Relaxed surfaces of Ag2HgGeTe3Se (Cm)

Miller indices refer to the conventional cell with roughly a = 9.0 Å, b = 9.1 Å, c = 7.7 Å, beta = 125.2°. A slab's termination, or an adsorbate's site, needn't be the most stable one. Unless it was free, the lattice is the bulk crystal's, which may come from another functional.

A (110) slab (16 Ag, 8 Ge, 8 Hg, 8 Se and 24 Te atoms), relaxed in r2SCAN+rVV10 with the first 24 atoms held:
64
Lattice="7.4585 0 0 -2.5749 11.2576 0 0 0 36.4561" pbc="T T F"
Ag -0.129 5.119 14.483
Ag 2.313 10.748 14.483
Se 3.702 1.735 14.898
Se -1.315 7.364 14.898
Ge 1.515 1.188 15.569
Ge 3.957 6.817 15.569
Te 0.065 3.17 16.347
Te 2.507 8.799 16.347
Ag 4.888 2.594 17.014
Ag -0.129 8.222 17.014
Te 4.143 5.178 17.578
Te -0.873 10.807 17.578
Hg 1.495 4.648 18.228
Hg 3.937 10.277 18.228
Te 5.081 1.159 19.297
Te 0.065 6.788 19.297
Ag 2.446 0.621 19.997
Ag 4.888 6.25 19.997
Se 1.26 2.866 20.412
Se 3.702 8.495 20.412
Ge 6.532 2.319 21.083
Ge 1.515 7.948 21.083
Te 5.081 4.301 21.861
Te 0.065 9.93 21.861
Te 0.417 10.514 7.656
Te 5.176 4.889 7.87
Hg 5.888 2.437 8.493
Ag -1.632 9.551 8.983
Se 1.129 6.315 9.081
Ag 2.824 4.406 9.266
Se 6.344 0.154 9.37
Ge 1.373 11.144 9.893
Ge -0.936 5.737 9.995
Te 2.68 2.081 10.657
Te 4.98 7.724 10.709
Ag 0.042 1.503 11.306
Ag 2.308 7.023 11.257
Te -0.829 4.032 11.984
Te 1.553 9.609 12.018
Hg 3.926 3.535 12.708
Hg -1.123 9.179 12.722
Te 0.042 0.128 13.695
Te 2.504 5.734 13.683
Ag 2.44 3.689 22.59
Ag 4.9 9.294 22.594
Te 6.724 0.659 23.134
Te 1.749 6.328 23.151
Hg 3.999 0.353 23.717
Hg -0.922 5.805 23.766
Te 5.004 7.844 24.892
Te 2.534 2.377 25.001
Ag -0.076 1.393 25.81
Se 6.334 3.82 25.829
Ag 2.379 7.203 25.79
Se 1.153 9.526 25.752
Ge 4.12 3.679 26.705
Ge -0.887 8.776 26.779
Ag 2.243 11.256 27.207
Ag 0.222 5.375 27.306
Te 4.956 10.691 27.725
Te 2.849 5.565 27.871
Hg 2.15 0.952 28.373
Te 4.482 2.123 28.852
Te -0.608 7.445 28.869

A (11-2) slab (12 Ag, 6 Ge, 6 Hg, 6 Se and 18 Te atoms), relaxed in r2SCAN+rVV10 with the first 16 atoms held:
48
Lattice="6.1356 0 0 3.0358 11.1245 0 0 0 34.3077" pbc="T T F"
Ag 4.779 6.383 13.983
Se 6.039 4.188 14.445
Hg 4.311 1.958 14.648
Te 3.136 11.122 15.118
Te 2.704 6.717 15.754
Ag 7.56 9.149 15.818
Ge 1.276 4.618 16.306
Te 2.917 2.734 16.933
Ag 1.678 0.371 17.375
Se 5.973 9.301 17.837
Hg 4.245 7.071 18.039
Te 6.17 5.11 18.51
Te 5.738 0.706 19.146
Ag 4.459 3.137 19.209
Ge 7.345 9.731 19.698
Te 2.851 7.846 20.325
Te 3.273 0.729 7.442
Se 3.363 5.069 7.451
Ag 7.713 6.673 7.979
Hg 1.877 2.851 8.381
Te 5.65 7.92 8.952
Ag 4.756 10.794 9.292
Ge 4.514 5.584 9.447
Ag 4.285 1.107 9.969
Te 5.91 3.459 10.084
Se 2.921 10.347 10.969
Hg 7.427 7.966 11.157
Te 3.162 5.947 11.675
Te 2.827 1.605 12.312
Ag 1.371 3.965 12.292
Ge 4.339 10.666 12.852
Te 6.009 8.751 13.492
Ag 1.664 5.448 20.752
Se 2.858 3.239 21.283
Hg 1.101 0.882 21.498
Te 6.204 10.219 22.021
Te 5.678 5.861 22.493
Ag 4.354 8.316 22.653
Ge 4.252 3.763 23.119
Te 5.738 1.698 23.738
Se 2.801 8.55 24.722
Ag 7.334 10.667 24.726
Hg 7.142 5.829 24.852
Ag 1.746 2.068 25.294
Te 3.223 4.31 25.448
Ge 4.704 8.871 25.975
Te 5.572 11.09 26.772
Te 5.973 7.03 27.078

A (11-1) slab (16 Ag, 8 Ge, 8 Hg, 8 Se and 24 Te atoms), relaxed in r2SCAN+rVV10 with the first 22 atoms held:
64
Lattice="7.5399 0 0 -2.602 11.2339 0 0 0 36.264" pbc="T T F"
Te 0.229 3.415 15.038
Te 2.698 9.032 15.038
Ge 2.674 4.133 15.418
Ge 5.143 9.75 15.418
Te 4.021 1.981 15.969
Te -1.05 7.598 15.969
Ag 6.446 2.312 17.219
Ag 1.375 7.929 17.219
Te 2.575 5.533 17.579
Te -2.496 11.15 17.579
Hg 2.655 0.898 18.132
Hg 5.124 6.515 18.132
Se 6.298 4.112 19.052
Se 1.227 9.729 19.052
Ag 1.223 4.404 19.728
Ag 3.692 10.021 19.728
Te 2.806 2.354 20.504
Te 5.275 7.971 20.504
Ge 5.252 3.072 20.884
Ge 0.181 8.689 20.884
Te 6.599 0.92 21.434
Te 1.528 6.537 21.434
Se 1.114 5.791 7.796
Se 6.437 0.18 8.035
Hg 5.697 2.514 8.431
Te 0.327 9.985 8.861
Ag 2.9 6.973 9.014
Te 5.122 4.983 9.148
Ag 1.167 0.724 9.271
Ge 0.158 5.205 9.8
Ge 2.534 10.65 9.94
Te 1.381 3.022 10.643
Te 4.004 8.64 10.716
Ag -0.843 9.363 11.233
Ag 4.022 3.647 11.288
Te 4.931 1.11 11.923
Te -0.067 6.753 11.916
Hg 0.013 1.769 12.756
Hg 2.519 7.354 12.775
Se 3.812 5.066 13.535
Se -1.307 10.692 13.506
Ag -1.218 5.531 14.116
Ag 1.187 11.125 14.152
Ag 3.955 6.898 22.739
Ag 1.464 1.333 22.793
Te 5.053 4.417 23.108
Te 0.085 10.129 23.079
Hg 0.018 5.512 23.568
Hg 2.667 11.088 23.677
Se 3.979 8.712 24.582
Se 1.195 2.923 24.83
Ag 3.697 3.278 25.313
Ag -1.103 9.211 25.431
Te 0.517 7.001 25.869
Te 5.275 1.213 26.149
Ge 2.985 7.722 26.5
Ge 0.281 1.644 26.634
Te 4.457 5.53 26.859
Ag 1.335 10.603 27.646
Te -1.324 10.75 27.641
Ag -0.416 5.31 27.702
Hg 2.417 4.301 28.038
Te 2.78 8.661 28.806
Te 0.251 3.039 28.947
